Relaxed surfaces of TaC (Fm-3m)

Miller indices refer to the conventional cell with roughly a = 4.4 Å. A slab's termination, or an adsorbate's site, needn't be the most stable one. Unless it was free, the lattice is the bulk crystal's, which may come from another functional.

A (100) slab (6 C and 6 Ta atoms), relaxed in LDA:
12
Lattice="3.121 0 0 0 3.121 0 0 0 25.9344" pbc="T T F"
C 1.561 1.561 7.398
Ta 0 0 7.585
C 0 0 9.638
Ta 1.561 1.561 9.697
Ta 0 0 11.833
C 1.561 1.561 11.891
C 0 0 14.043
Ta 1.561 1.561 14.102
Ta 0 0 16.238
C 1.561 1.561 16.296
Ta 1.561 1.561 18.35
C 0 0 18.537
